Relaxed structures from a DFT study of O on C's site in TaC (Fm-3m)

They can include metastable forms and reference structures, such as a clean host or a free molecule. Learned potentials proposed many of the starting structures, and made any amorphous part.

A periodic cell (C63OTa64), relaxed in PBEsol:
128
Lattice="0 8.8778 8.8778 8.8778 0 8.8778 8.8778 8.8778 0" pbc="T T T"
Ta 0.025 0.024 0.024
Ta 4.413 4.413 0.024
O 2.22 2.218 2.216
C 4.422 4.421 2.218
Ta 6.651 4.443 2.218
Ta 4.443 6.65 2.218
C 6.658 6.657 2.218
Ta 8.872 6.664 2.218
Ta 6.665 8.872 2.218
C 8.894 8.893 2.218
Ta 4.413 0.024 4.413
C 4.422 2.218 4.421
Ta 6.651 2.218 4.443
Ta 0.025 4.413 4.413
C 2.219 4.421 4.421
Ta 4.413 4.413 4.413
C 6.659 4.439 4.439
Ta 2.219 6.65 4.443
C 4.44 6.658 4.439
Ta 6.658 6.657 4.444
C 8.876 6.657 4.439
Ta 11.097 6.664 4.443
C 6.657 8.875 4.439
Ta 8.902 8.902 4.413
C 11.097 8.893 4.421
Ta 6.665 11.096 4.443
C 8.894 11.096 4.421
Ta 11.097 11.096 4.582
Ta 4.444 2.218 6.65
C 6.658 2.218 6.657
Ta 8.873 2.218 6.664
Ta 2.219 4.443 6.65
C 4.44 4.439 6.658
Ta 6.658 4.444 6.657
C 8.876 4.439 6.656
Ta 11.097 4.443 6.664
C 2.219 6.657 6.657
Ta 4.444 6.657 6.657
C 6.658 6.657 6.657
Ta 8.872 6.657 6.657
C 11.097 6.657 6.657
Ta 2.219 8.872 6.664
C 4.44 8.875 6.656
Ta 6.658 8.871 6.657
C 8.876 8.875 6.658
Ta 11.097 8.872 6.65
C 13.318 8.875 6.658
Ta 4.443 11.096 6.664
C 6.658 11.096 6.657
Ta 8.872 11.096 6.65
C 11.097 11.096 6.673
C 8.876 13.317 6.658
Ta 11.097 11.096 8.825
Ta 6.665 2.218 8.871
C 8.894 2.218 8.893
C 6.657 4.439 8.875
Ta 8.902 4.413 8.902
C 11.097 4.421 8.893
Ta 2.219 6.664 8.871
C 4.44 6.657 8.875
Ta 6.658 6.657 8.871
C 8.876 6.658 8.875
Ta 11.097 6.65 8.871
C 13.318 6.658 8.875
C 2.219 8.893 8.893
Ta 4.414 8.902 8.901
C 6.659 8.875 8.875
Ta 8.894 8.893 8.893
C 11.097 8.879 8.878
Ta 13.3 8.893 8.893
C 15.535 8.875 8.875
C 4.422 11.096 8.893
Ta 6.651 11.096 8.871
C 8.879 11.096 8.878
C 13.314 11.096 8.878
C 6.659 13.317 8.875
Ta 8.894 13.299 8.893
C 11.097 13.314 8.878
Ta 13.3 13.299 8.893
C 8.876 15.535 8.875
Ta 6.665 4.443 11.096
C 8.894 4.421 11.096
Ta 11.097 4.583 11.096
Ta 4.444 6.664 11.096
C 6.658 6.657 11.096
Ta 8.873 6.65 11.096
C 11.097 6.674 11.096
Ta 11.097 8.825 11.096
C 4.422 8.893 11.096
Ta 6.651 8.872 11.096
C 8.879 8.879 11.096
C 13.314 8.879 11.096
Ta 4.584 11.096 11.096
C 6.674 11.096 11.096
Ta 8.826 11.096 11.096
C 11.097 11.097 11.096
Ta 13.368 11.096 11.096
C 15.52 11.096 11.096
Ta 17.61 11.096 11.096
C 8.879 13.314 11.096
C 13.314 13.314 11.096
Ta 11.097 13.367 11.096
C 11.097 15.519 11.096
Ta 11.097 17.61 11.096
C 8.876 6.658 13.317
C 6.659 8.875 13.317
Ta 8.894 8.893 13.299
C 11.097 8.879 13.313
Ta 13.3 8.893 13.299
C 8.879 11.096 13.314
C 13.315 11.096 13.313
Ta 8.894 13.299 13.299
C 11.097 13.314 13.314
Ta 13.3 13.299 13.299
C 15.535 13.317 13.317
C 13.318 15.535 13.317
Ta 15.536 15.535 13.321
Ta 11.097 11.096 13.367
C 8.876 8.875 15.534
C 11.097 11.096 15.519
C 13.318 13.317 15.534
Ta 15.536 13.321 15.535
Ta 13.322 15.535 15.535
C 15.536 15.535 15.535
Ta 17.749 15.535 15.535
Ta 15.536 17.749 15.535
Ta 11.097 11.096 17.609
Ta 15.536 15.535 17.749
